Relaxed point defects in ZnBeSe2 (I-42d)

Each is one defect in a periodic cell, named by the atoms that it adds and removes. Nearby atoms may have rearranged, and its site needn't be the most stable one. Unless it was free, the lattice is the bulk crystal's, which may come from another functional.

Zn in place of one Se atom (Be12Se23Zn13, charge +4), loosely relaxed in r2SCAN:
48
Lattice="2.7171 -8.1512 -5.3557 2.7171 8.1512 -5.3557 8.1512 -2.7171 5.3557" pbc="T T T"
Zn 5.438 -2.719 -8.035
Zn 5.085 3.005 -7.702
Be 8.418 -0.331 -7.57
Se 4.041 -4.212 -6.671
Se 4.078 1.149 -6.693
Se 6.745 -1.216 -6.642
Be 5.711 -4.992 -5.64
Zn 8.135 -2.705 -5.26
Be 5.435 0.032 -5.319
Be 10.83 0.003 -5.285
Zn 8.105 2.697 -5.338
Be 5.416 5.341 -5.291
Se 4.256 -1.352 -4.025
Se 9.67 -1.351 -3.988
Se 6.632 1.351 -3.995
Se 4.208 4.052 -4.012
Se 6.586 -4.081 -3.936
Se 12.006 -4.111 -3.944
Zn 2.706 0.059 -2.936
Be 10.662 2.616 -2.84
Be 5.614 2.862 -2.835
Zn 8.172 -5.42 -2.654
Be 5.39 -2.677 -2.664
Be 10.817 -2.701 -2.663
Zn 8.156 -0.002 -2.652
Zn 8.28 5.332 -2.53
Se 6.78 -1.532 -1.353
Se 9.501 -9.26 -1.315
Se 6.808 -6.927 -1.293
Se 4.07 -3.885 -1.304
Se 9.483 -3.883 -1.331
Se 1.353 -1.497 -1.318
Se 9.499 1.546 -1.328
Se 4.086 1.562 -1.311
Se 6.767 3.93 -1.294
Zn 2.779 -0.008 -0.176
Zn 10.449 5.192 -0.233
Zn 10.855 -5.356 -0.001
Be 8.132 -2.707 -0.029
Zn 5.654 0.014 0.048
Zn 10.849 -0.023 -0.039
Be 8.139 2.702 0.012
Se 9.328 -6.74 1.316
Se 6.917 -4.052 1.303
Se 9.285 -1.314 1.3
Se 3.909 -1.337 1.423
Se 6.987 1.399 1.397
Be 8.181 0.014 2.67

Zn in place of one Se atom (Be12Se23Zn13, charge -2), relaxed in r2SCAN:
48
Lattice="2.7171 -8.1512 -5.3557 2.7171 8.1512 -5.3557 8.1512 -2.7171 5.3557" pbc="T T T"
Zn 5.421 -2.683 -8.116
Zn 5.944 1.42 -8.052
Be 8.029 0.203 -7.717
Se 4.105 -4.214 -6.766
Se 6.782 -1.28 -6.607
Se 4.031 1.07 -6.625
Be 5.621 -5.39 -5.588
Zn 8.22 -2.739 -5.293
Be 5.397 -0.087 -5.294
Zn 2.656 -7.767 -5.073
Zn 4.787 -6.899 -4.361
Se 11.978 -4.1 -4.058
Se 6.684 1.342 -4.086
Se 4.269 4.105 -4.093
Se 6.662 -4.076 -4.048
Se 4.208 -1.41 -3.972
Se 9.736 -1.37 -3.983
Be 5.521 2.741 -2.82
Zn 8.1 -5.482 -2.695
Be 5.4 -2.789 -2.666
Zn 2.667 -0.002 -2.661
Zn 8.157 -0.024 -2.692
Be 10.838 -2.812 -2.642
Se 4.199 1.571 -1.548
Se 9.448 -9.271 -1.417
Se 4.018 -3.982 -1.425
Se 6.773 -1.54 -1.35
Se 9.5 1.533 -1.372
Se 6.815 3.947 -1.415
Se 9.464 -3.971 -1.321
Se 1.281 -1.451 -1.315
Se 6.864 -6.941 -1.199
Zn 5.434 -5.339 -0.053
Be 2.711 -2.687 -0.131
Zn 10.834 -5.526 0.05
Be 8.132 -2.725 -0.011
Zn 5.363 0.021 -0.048
Zn 10.883 0.024 -0.035
Be 8.121 2.721 -0.048
Be 8.249 -8.093 0.079
Se 6.942 -4.031 1.35
Se 9.33 -1.33 1.299
Se 3.747 -1.219 1.298
Se 6.92 1.356 1.278
Se 9.432 -6.857 1.456
Be 8.211 -5.427 2.642
Zn 5.372 -2.593 2.595
Be 8.135 0.028 2.646

Zn in place of one Se atom (Be12Se23Zn13, charge -4), relaxed in r2SCAN:
48
Lattice="2.7171 -8.1512 -5.3557 2.7171 8.1512 -5.3557 8.1512 -2.7171 5.3557" pbc="T T T"
Zn 5.427 -2.677 -8.151
Be 8.171 -0.131 -7.997
Se 4.041 -4.189 -6.838
Se 6.795 -1.29 -6.663
Se 4.117 1.153 -6.745
Be 5.358 -5.433 -5.511
Be 5.437 -0.043 -5.408
Zn 8.189 -2.749 -5.312
Zn 3.135 -8.015 -5.191
Se 12.032 -4.098 -4.131
Se 6.699 1.325 -4.088
Se 4.245 4.052 -4.126
Zn 4.639 -6.8 -3.986
Se 6.646 -4.039 -4.036
Se 4.254 -1.38 -4.043
Se 9.747 -1.391 -4.01
Zn 3.143 -5.534 -2.882
Be 5.495 2.721 -2.82
Zn 8.087 -5.482 -2.672
Be 10.923 -2.793 -2.703
Zn 8.152 -0.091 -2.656
Zn 2.708 -0.004 -2.704
Be 5.52 -2.683 -2.648
Se 4.093 1.625 -1.595
Se 9.57 -9.389 -1.353
Se 9.511 -3.938 -1.361
Se 1.42 -1.624 -1.436
Se 9.513 1.499 -1.368
Se 6.817 3.865 -1.374
Se 4.164 -3.86 -1.3
Se 6.773 -1.487 -1.296
Se 6.881 -7.086 -1.238
Zn 5.503 -5.469 -0.089
Be 8.137 -2.708 -0.082
Zn 10.885 -0.084 -0.071
Be 8.279 -8.208 0.027
Zn 10.872 -5.488 -0.012
Be 2.77 -2.731 -0.041
Be 8.075 2.648 0.019
Zn 4.122 0.789 0.766
Se 7.045 -4.141 1.299
Se 9.304 -1.359 1.294
Se 6.785 1.294 1.253
Se 9.43 -6.877 1.374
Se 3.933 -1.589 1.439
Be 8.235 -5.519 2.621
Be 8.038 0.022 2.609
Zn 5.56 -2.789 2.685

Zn in place of one Se atom (Be12Se23Zn13, charge +3, atomic moments summing to 0.5 μB), relaxed in r2SCAN:
48
Lattice="2.7171 -8.1512 -5.3557 2.7171 8.1512 -5.3557 8.1512 -2.7171 5.3557" pbc="T T T"
Zn 5.447 -2.724 -8.071
Be 8.399 -0.312 -7.65
Zn 5.112 2.976 -7.732
Se 4.059 -4.226 -6.71
Se 6.766 -1.235 -6.654
Se 4.079 1.142 -6.691
Be 5.656 -5.119 -5.617
Zn 8.161 -2.744 -5.287
Be 5.45 0.015 -5.326
Be 10.842 0.004 -5.3
Zn 8.111 2.702 -5.326
Be 5.431 5.385 -5.33
Se 6.597 -4.117 -3.972
Se 12.038 -4.088 -3.987
Se 4.265 -1.372 -4.042
Se 9.672 -1.357 -3.999
Se 6.623 1.351 -3.99
Se 4.236 4.057 -4.029
Zn 2.721 -0.005 -2.832
Be 5.517 2.792 -2.754
Zn 8.191 -5.453 -2.679
Be 5.416 -2.698 -2.689
Be 10.833 -2.714 -2.679
Zn 8.163 0.005 -2.657
Be 10.767 2.713 -2.73
Zn 8.219 5.38 -2.585
Se 6.8 -1.548 -1.361
Se 9.498 -9.271 -1.335
Se 6.801 -6.935 -1.306
Se 4.086 -3.895 -1.325
Se 9.495 -3.905 -1.347
Se 1.399 -1.504 -1.334
Se 4.069 1.488 -1.339
Se 9.52 1.539 -1.335
Se 6.784 3.912 -1.318
Zn 10.619 5.32 -0.14
Zn 10.871 -5.389 -0.015
Be 8.145 -2.723 -0.022
Zn 5.578 -0.001 -0.007
Zn 10.852 -0.024 -0.012
Be 8.161 2.702 -0.008
Zn 2.328 0.425 0.259
Se 9.327 -6.737 1.322
Se 6.923 -4.055 1.32
Se 9.322 -1.357 1.317
Se 3.89 -1.299 1.339
Se 6.989 1.367 1.346
Be 8.179 -0.004 2.646

Zn in place of one Se atom (Be12Se23Zn13, charge -1, atomic moments summing to 0.6 μB), relaxed in r2SCAN:
48
Lattice="2.7171 -8.1512 -5.3557 2.7171 8.1512 -5.3557 8.1512 -2.7171 5.3557" pbc="T T T"
Zn 5.422 -2.679 -8.115
Be 7.985 0.185 -7.71
Zn 6.235 1.936 -7.633
Se 4.066 -4.198 -6.782
Se 4.099 1.119 -6.677
Se 6.757 -1.272 -6.604
Be 5.502 -5.378 -5.584
Zn 2.75 2.719 -5.416
Zn 8.179 -2.762 -5.3
Be 5.383 -0.08 -5.301
Zn 4.483 -6.933 -4.348
Se 12.044 -4.056 -4.09
Se 6.657 1.342 -4.05
Se 4.254 4.095 -4.071
Se 6.607 -4.126 -4.04
Se 4.21 -1.42 -3.993
Se 9.706 -1.382 -4.001
Be 5.481 2.735 -2.77
Zn 8.125 -5.468 -2.68
Be 5.416 -2.775 -2.679
Be 10.882 -2.765 -2.683
Zn 2.68 -0.01 -2.709
Zn 8.153 -0.033 -2.682
Se 4.124 1.557 -1.489
Se 9.464 -9.303 -1.429
Se 1.33 -1.568 -1.426
Se 9.507 1.519 -1.382
Se 6.804 3.943 -1.405
Se 4.073 -3.927 -1.322
Se 9.497 -3.938 -1.345
Se 6.762 -1.539 -1.344
Se 6.859 -6.955 -1.216
Be 2.679 -2.677 -0.056
Be 8.153 2.733 -0.058
Zn 10.809 -5.515 0.043
Zn 5.488 -5.377 0.034
Be 8.146 -2.72 -0.023
Zn 5.378 0.032 -0.036
Be 8.242 -8.142 0.063
Se 9.341 -1.332 1.288
Se 3.708 -1.15 1.323
Se 6.937 1.375 1.275
Se 9.454 -6.922 1.424
Se 6.973 -4.031 1.361
Be 8.206 -5.515 2.593
Zn 5.354 -2.601 2.593
Be 8.134 0.021 2.622
Zn 8.174 -2.639 5.275

Zn in place of one Se atom (Be12Se23Zn13, charge -3, atomic moments summing to 0.6 μB), relaxed in r2SCAN:
48
Lattice="2.7171 -8.1512 -5.3557 2.7171 8.1512 -5.3557 8.1512 -2.7171 5.3557" pbc="T T T"
Zn 5.442 -2.666 -8.144
Be 8.255 -0.053 -7.917
Se 4.057 -4.206 -6.848
Se 6.804 -1.242 -6.677
Se 4.07 1.126 -6.68
Be 5.441 -5.499 -5.637
Be 5.435 -0.06 -5.369
Zn 3.047 -7.815 -5.345
Zn 2.734 -2.811 -5.347
Zn 8.171 -2.74 -5.329
Se 6.613 -4.083 -4.077
Se 12.09 -4.045 -4.136
Se 6.696 1.32 -4.079
Se 4.249 4.054 -4.111
Zn 4.651 -6.786 -4.014
Se 4.255 -1.41 -4.033
Se 9.728 -1.399 -4.002
Be 5.518 2.73 -2.818
Zn 3.051 -5.784 -2.697
Zn 8.116 -5.453 -2.691
Be 10.914 -2.806 -2.705
Be 5.497 -2.726 -2.655
Zn 2.697 -0.027 -2.726
Zn 8.127 -0.103 -2.639
Se 4.135 1.571 -1.62
Se 9.508 -9.341 -1.404
Se 9.532 -3.966 -1.352
Se 1.396 -1.574 -1.39
Se 9.509 1.495 -1.369
Se 6.822 3.895 -1.38
Se 4.12 -3.914 -1.329
Se 6.757 -1.531 -1.3
Se 6.908 -7.025 -1.213
Be 2.753 -2.736 -0.052
Be 8.137 -2.73 -0.093
Zn 5.485 -5.443 -0.047
Zn 10.854 -0.055 -0.03
Be 8.114 2.692 0.001
Be 8.269 -8.186 0.064
Zn 4.183 0.798 0.748
Se 6.811 1.328 1.228
Se 7.056 -4.15 1.31
Se 9.289 -1.369 1.296
Se 9.476 -6.916 1.425
Se 3.915 -1.548 1.409
Be 8.251 -5.524 2.648
Zn 5.54 -2.787 2.639
Be 8.042 0.04 2.581

Be in place of one Se atom (Be13Se23Zn12, charge +2), loosely relaxed in r2SCAN:
48
Lattice="2.7171 -8.1512 -5.3557 2.7171 8.1512 -5.3557 8.1512 -2.7171 5.3557" pbc="T T T"
Zn 5.376 -2.687 -8.051
Be 8.135 -0.118 -7.942
Zn 5.141 2.916 -7.827
Se 4.035 -4.232 -6.698
Se 6.728 -1.189 -6.682
Se 4.031 1.168 -6.687
Be 5.451 -5.307 -5.471
Be 10.803 -0.009 -5.366
Be 5.399 5.374 -5.356
Zn 8.095 -2.706 -5.32
Be 5.407 0.018 -5.34
Zn 8.108 2.69 -5.335
Zn 2.977 -7.744 -4.918
Se 6.545 -4.117 -4.002
Se 12.119 -3.963 -4.036
Se 4.229 -1.371 -4.038
Se 9.633 -1.352 -4.016
Se 6.594 1.351 -3.983
Se 4.2 4.063 -3.996
Zn 2.653 -0.055 -2.805
Zn 8.12 -5.44 -2.673
Be 5.389 -2.714 -2.689
Be 10.83 -2.726 -2.707
Zn 8.15 0.009 -2.652
Be 10.776 2.727 -2.699
Be 5.476 2.775 -2.734
Zn 8.305 5.346 -2.462
Se 6.72 -6.962 -1.375
Se 9.468 -3.899 -1.361
Se 6.771 -1.54 -1.351
Se 4.057 -3.925 -1.34
Se 3.967 1.426 -1.256
Se 9.499 1.558 -1.321
Se 6.744 3.915 -1.304
Se 9.557 -9.318 -1.232
Se 1.371 -1.459 -1.245
Zn 10.836 -5.395 -0.025
Be 8.13 -2.716 -0.016
Zn 5.575 0.011 0.038
Zn 10.821 -0.008 0.017
Be 8.191 2.782 0.02
Be 2.53 0.079 0.1
Se 9.282 -6.74 1.305
Se 6.918 -4.062 1.33
Se 9.288 -1.351 1.341
Se 3.868 -1.315 1.325
Se 6.989 1.409 1.368
Be 8.118 -0.002 2.7

Be in place of one Se atom (Be13Se23Zn12, charge +4), loosely relaxed in r2SCAN:
48
Lattice="2.7171 -8.1512 -5.3557 2.7171 8.1512 -5.3557 8.1512 -2.7171 5.3557" pbc="T T T"
Zn 5.279 -2.769 -7.984
Zn 5.115 3.013 -7.777
Be 8.48 -0.269 -7.645
Se 6.746 -1.161 -6.777
Se 4.055 1.223 -6.695
Se 4.002 -4.234 -6.63
Be 5.731 -5.03 -5.652
Zn 8.184 -2.689 -5.328
Be 5.398 0.101 -5.329
Be 10.851 0.08 -5.29
Zn 8.185 2.723 -5.281
Se 4.256 4.134 -4.064
Be 4.328 6.387 -4.138
Se 6.631 -4.019 -4.005
Se 12.022 -4.044 -3.974
Se 4.241 -1.286 -4.021
Se 9.659 -1.29 -4.026
Se 6.618 1.417 -4.029
Zn 8.197 -5.376 -2.701
Be 5.456 -2.609 -2.733
Be 10.797 -2.627 -2.666
Zn 8.123 0.043 -2.683
Zn 2.762 0.124 -2.722
Be 5.519 2.769 -2.66
Be 10.792 2.767 -2.665
Se 9.467 -9.221 -1.35
Se 4.191 -3.949 -1.428
Se 9.482 -3.835 -1.351
Se 4.095 1.622 -1.373
Se 6.836 -6.878 -1.317
Se 6.777 -1.48 -1.34
Se 9.479 1.586 -1.346
Se 6.808 3.974 -1.329
Se 1.425 -1.442 -1.198
Zn 10.484 5.295 -0.268
Be 2.915 -2.848 -0.134
Zn 10.757 0.01 -0.054
Zn 5.531 0.15 -0.097
Zn 10.845 -5.289 0.011
Be 8.135 -2.663 -0.013
Be 8.128 2.727 -0.014
Se 9.322 -6.655 1.338
Se 3.868 -1.253 1.302
Se 6.971 1.403 1.348
Se 6.959 -4.002 1.353
Se 9.326 -1.326 1.35
Be 8.156 0.025 2.635
Zn 5.451 -2.7 2.7

Be in place of one Se atom (Be13Se23Zn12, charge -2), loosely relaxed in r2SCAN:
48
Lattice="2.7171 -8.1512 -5.3557 2.7171 8.1512 -5.3557 8.1512 -2.7171 5.3557" pbc="T T T"
Zn 6.056 1.424 -8.207
Zn 5.378 -2.684 -8.051
Be 8.012 0.211 -7.694
Se 4.083 -4.241 -6.695
Se 4.105 1.138 -6.711
Se 6.769 -1.262 -6.574
Be 5.461 -5.553 -5.381
Be 5.385 -0.043 -5.306
Zn 2.842 -7.826 -5.169
Zn 8.147 -2.753 -5.234
Be 4.806 -7.192 -4.307
Se 11.999 -4.067 -4.05
Se 6.636 1.389 -4.059
Se 4.231 4.142 -4.076
Se 6.594 -4.096 -3.993
Se 4.197 -1.374 -3.987
Se 9.697 -1.355 -3.976
Be 5.462 2.781 -2.779
Zn 8.088 -5.447 -2.659
Zn 2.677 0.031 -2.673
Zn 8.131 0.02 -2.692
Be 10.851 -2.772 -2.648
Be 5.377 -2.75 -2.642
Se 4.133 1.611 -1.491
Se 9.463 -9.264 -1.367
Se 3.991 -3.922 -1.393
Se 1.265 -1.451 -1.367
Se 9.475 1.565 -1.366
Se 6.781 3.988 -1.388
Se 9.465 -3.92 -1.309
Se 6.755 -1.493 -1.338
Se 6.834 -6.913 -1.178
Be 2.666 -2.653 -0.116
Zn 10.904 0.041 -0.08
Zn 5.353 0.075 -0.054
Zn 10.811 -5.503 0.049
Zn 5.394 -5.301 -0.032
Be 8.122 -2.677 -0.003
Be 8.115 2.759 -0.018
Be 8.215 -8.08 0.095
Se 9.34 -1.289 1.294
Se 3.651 -1.087 1.286
Se 6.906 1.385 1.304
Se 6.906 -3.978 1.354
Se 9.4 -6.832 1.453
Be 8.162 -5.414 2.624
Zn 5.346 -2.543 2.644
Be 8.13 0.057 2.67

Be in place of one Se atom (Be13Se23Zn12, charge -4), loosely relaxed in r2SCAN:
48
Lattice="2.7171 -8.1512 -5.3557 2.7171 8.1512 -5.3557 8.1512 -2.7171 5.3557" pbc="T T T"
Zn 5.374 -2.654 -8.102
Be 8.111 0.001 -8.028
Se 4.031 -4.203 -6.772
Se 6.779 -1.242 -6.674
Se 4.068 1.152 -6.697
Be 5.232 -5.51 -5.374
Be 5.391 -0.039 -5.388
Zn 2.73 2.645 -5.381
Zn 8.124 -2.712 -5.273
Zn 3.146 -7.637 -5.026
Se 12.005 -4.053 -4.077
Se 6.644 1.342 -4.051
Be 4.729 -6.812 -3.969
Se 6.584 -4.066 -4.034
Se 4.203 -1.37 -4.009
Se 9.714 -1.362 -3.988
Se 4.221 4.063 -4.044
Zn 3.135 -5.739 -3.178
Zn 7.99 -5.49 -2.684
Be 10.876 -2.776 -2.653
Be 5.403 -2.744 -2.655
Zn 8.15 -0.023 -2.675
Be 5.448 2.704 -2.736
Zn 2.647 -0.029 -2.608
Se 4.064 1.579 -1.441
Se 9.499 -9.347 -1.347
Se 6.812 -7.041 -1.252
Se 4.053 -3.903 -1.337
Se 9.433 -3.933 -1.348
Se 1.32 -1.565 -1.325
Se 6.751 -1.502 -1.318
Se 9.485 1.515 -1.324
Se 6.778 3.905 -1.348
Zn 5.43 -5.429 -0.085
Be 8.221 -8.134 0.034
Zn 10.811 -5.474 0.014
Be 2.73 -2.722 -0.042
Be 8.114 -2.724 0.002
Zn 5.234 0.025 0.021
Be 8.101 2.725 0.033
Se 6.973 -4.117 1.333
Se 9.286 -1.353 1.342
Se 6.859 1.348 1.311
Se 9.355 -6.819 1.391
Se 3.896 -1.446 1.391
Be 8.203 -5.469 2.673
Zn 5.473 -2.724 2.675
Be 8.051 0.016 2.674

Be in place of one Se atom (Be13Se23Zn12, charge +3, atomic moments summing to 0.4 μB), relaxed in r2SCAN:
48
Lattice="2.7171 -8.1512 -5.3557 2.7171 8.1512 -5.3557 8.1512 -2.7171 5.3557" pbc="T T T"
Zn 5.39 -2.681 -8.05
Be 8.321 -0.257 -7.685
Zn 5.089 2.981 -7.727
Se 4.024 -4.205 -6.698
Se 4.042 1.163 -6.675
Se 6.731 -1.208 -6.643
Be 5.569 -5.127 -5.561
Zn 2.72 -8.07 -5.292
Zn 8.112 -2.71 -5.268
Be 5.411 0.028 -5.319
Be 10.823 -0.001 -5.312
Zn 8.095 2.697 -5.32
Be 5.405 5.363 -5.311
Se 6.557 -4.097 -3.956
Se 12.066 -4.015 -4.019
Se 4.232 -1.357 -4.026
Se 9.65 -1.347 -3.993
Se 6.596 1.352 -3.978
Se 4.192 4.067 -3.989
Zn 2.671 -0.003 -2.851
Be 10.721 2.682 -2.764
Be 5.52 2.81 -2.773
Zn 8.155 -5.426 -2.661
Be 5.384 -2.682 -2.668
Be 10.825 -2.71 -2.685
Zn 8.148 0.01 -2.648
Zn 8.272 5.33 -2.492
Se 9.514 -9.29 -1.29
Se 6.776 -6.931 -1.31
Se 4.064 -3.897 -1.308
Se 9.474 -3.883 -1.34
Se 1.394 -1.5 -1.304
Se 6.762 -1.519 -1.341
Se 9.499 1.554 -1.324
Se 6.73 3.922 -1.295
Se 3.936 1.433 -1.22
Be 2.565 -0.002 -0.058
Zn 10.84 -5.373 -0.008
Be 8.12 -2.702 -0.022
Zn 10.821 -0.009 0.01
Be 8.164 2.752 0.005
Zn 5.581 0.024 0.053
Se 9.304 -6.739 1.318
Se 6.911 -4.051 1.32
Se 3.826 -1.269 1.338
Se 9.282 -1.338 1.329
Se 6.984 1.413 1.372
Be 8.137 0.01 2.676

Be in place of one Se atom (Be13Se23Zn12, charge +1, atomic moments summing to 0.6 μB), relaxed in r2SCAN:
48
Lattice="2.7171 -8.1512 -5.3557 2.7171 8.1512 -5.3557 8.1512 -2.7171 5.3557" pbc="T T T"
Zn 5.345 -2.663 -8.088
Zn 5.369 2.592 -8.129
Be 8.299 -0.257 -7.707
Se 4.044 -4.247 -6.715
Se 4.024 1.168 -6.652
Se 6.724 -1.223 -6.639
Be 5.279 -5.565 -5.43
Be 5.362 5.367 -5.405
Zn 8.047 -2.776 -5.255
Be 5.377 0.01 -5.323
Be 10.818 0.021 -5.296
Zn 8.058 2.725 -5.337
Zn 3.204 -7.012 -4.775
Se 12.148 -3.914 -4.062
Se 6.472 -4.219 -4.019
Se 4.218 -1.418 -4.047
Se 9.623 -1.385 -3.996
Se 6.594 1.344 -3.979
Se 4.201 4.08 -4.001
Zn 2.662 -0.072 -2.826
Zn 8.104 -5.444 -2.689
Be 5.356 -2.788 -2.681
Be 10.862 -2.756 -2.68
Be 5.475 2.781 -2.746
Be 10.786 2.75 -2.676
Zn 8.152 0 -2.646
Zn 8.356 5.336 -2.397
Se 3.987 -3.978 -1.376
Se 9.453 -3.924 -1.354
Se 6.756 -1.573 -1.365
Se 4.037 1.453 -1.358
Se 6.747 -6.945 -1.299
Se 9.486 1.569 -1.309
Se 6.743 3.932 -1.301
Se 9.544 -9.26 -1.224
Se 1.349 -1.427 -1.242
Be 2.514 0.16 -0.116
Zn 10.798 -5.458 -0.02
Be 8.124 -2.719 -0.016
Zn 5.567 0.023 -0.007
Zn 10.833 -0.003 0.007
Be 8.208 2.818 0.057
Se 6.9 -4.056 1.335
Se 9.276 -1.348 1.337
Se 3.778 -1.207 1.266
Se 6.972 1.416 1.344
Se 9.273 -6.739 1.382
Be 8.098 0.024 2.69

Be in place of one Se atom (Be13Se23Zn12, charge -1, atomic moments summing to 0.5 μB), relaxed in r2SCAN:
48
Lattice="2.7171 -8.1512 -5.3557 2.7171 8.1512 -5.3557 8.1512 -2.7171 5.3557" pbc="T T T"
Zn 5.384 -2.66 -8.077
Zn 6.212 1.791 -8.023
Be 8.017 0.173 -7.625
Se 4.054 -4.225 -6.731
Se 4.136 1.159 -6.724
Se 6.747 -1.26 -6.561
Be 5.387 -5.509 -5.467
Zn 2.761 2.744 -5.441
Zn 2.943 -7.779 -5.303
Be 5.366 -0.038 -5.298
Zn 8.129 -2.768 -5.246
Be 10.923 0.043 -5.249
Be 4.801 -7.265 -4.223
Se 12.085 -3.989 -4.084
Se 4.225 4.135 -4.062
Se 6.547 -4.148 -4.007
Se 4.184 -1.393 -4.002
Se 9.668 -1.371 -3.974
Se 6.613 1.374 -4.022
Be 5.432 2.772 -2.753
Zn 8.103 -5.449 -2.656
Be 5.359 -2.771 -2.664
Be 10.885 -2.75 -2.67
Zn 2.657 -0.007 -2.707
Zn 8.111 -0.006 -2.664
Se 4.073 1.578 -1.471
Se 9.471 -9.252 -1.38
Se 3.995 -3.971 -1.389
Se 1.266 -1.498 -1.406
Se 9.477 1.549 -1.371
Se 6.77 3.974 -1.377
Se 9.479 -3.909 -1.333
Se 6.72 -1.526 -1.333
Se 6.842 -6.918 -1.161
Be 2.622 -2.672 -0.115
Zn 10.785 -5.502 0.042
Zn 5.397 -5.336 0.023
Be 8.121 -2.686 -0.015
Zn 5.374 0.083 -0.049
Be 8.168 2.788 -0.024
Se 9.337 -1.301 1.28
Se 3.597 -1.022 1.282
Se 6.926 1.415 1.288
Se 9.412 -6.868 1.448
Se 6.909 -3.989 1.355
Be 8.156 -5.456 2.612
Be 8.124 0.058 2.627
Zn 5.382 -2.597 2.699

Be in place of one Se atom (Be13Se23Zn12, charge -3, atomic moments summing to 0.5 μB), loosely relaxed in r2SCAN:
48
Lattice="2.7171 -8.1512 -5.3557 2.7171 8.1512 -5.3557 8.1512 -2.7171 5.3557" pbc="T T T"
Zn 5.377 -2.657 -8.079
Zn 6.032 1.826 -8.146
Be 7.983 0.198 -7.914
Se 4.075 -4.206 -6.734
Se 4.058 1.143 -6.663
Se 6.764 -1.22 -6.642
Be 5.429 -5.472 -5.4
Zn 8.152 -2.703 -5.293
Be 5.385 -0.044 -5.327
Zn 2.83 -7.742 -5.057
Be 4.647 -6.943 -4.267
Se 11.989 -4.052 -4.059
Se 6.653 1.376 -4.061
Se 4.233 4.111 -4.055
Se 6.617 -4.052 -4.03
Se 4.198 -1.377 -3.988
Se 9.698 -1.342 -3.986
Be 5.461 2.742 -2.757
Zn 8.059 -5.447 -2.674
Be 5.395 -2.751 -2.653
Be 10.854 -2.76 -2.65
Zn 8.138 0.005 -2.673
Zn 2.661 0.003 -2.624
Se 4.116 1.592 -1.458
Se 9.461 -9.293 -1.38
Se 4.015 -3.923 -1.383
Se 6.787 3.946 -1.373
Se 6.808 -6.962 -1.252
Se 9.464 -3.926 -1.325
Se 1.288 -1.499 -1.335
Se 6.758 -1.505 -1.322
Se 9.487 1.547 -1.35
Zn 5.431 -5.345 -0.065
Be 2.708 -2.671 -0.075
Be 8.209 -8.091 0.043
Zn 10.811 -5.509 0.048
Be 8.127 -2.708 0.004
Zn 5.313 0.042 0
Zn 10.877 0.005 -0.032
Be 8.109 2.745 -0.006
Se 6.959 -4.057 1.346
Se 9.314 -1.322 1.328
Se 6.898 1.378 1.313
Se 9.395 -6.857 1.424
Se 3.816 -1.297 1.353
Be 8.215 -5.451 2.638
Zn 5.407 -2.635 2.62
Be 8.105 0.041 2.68
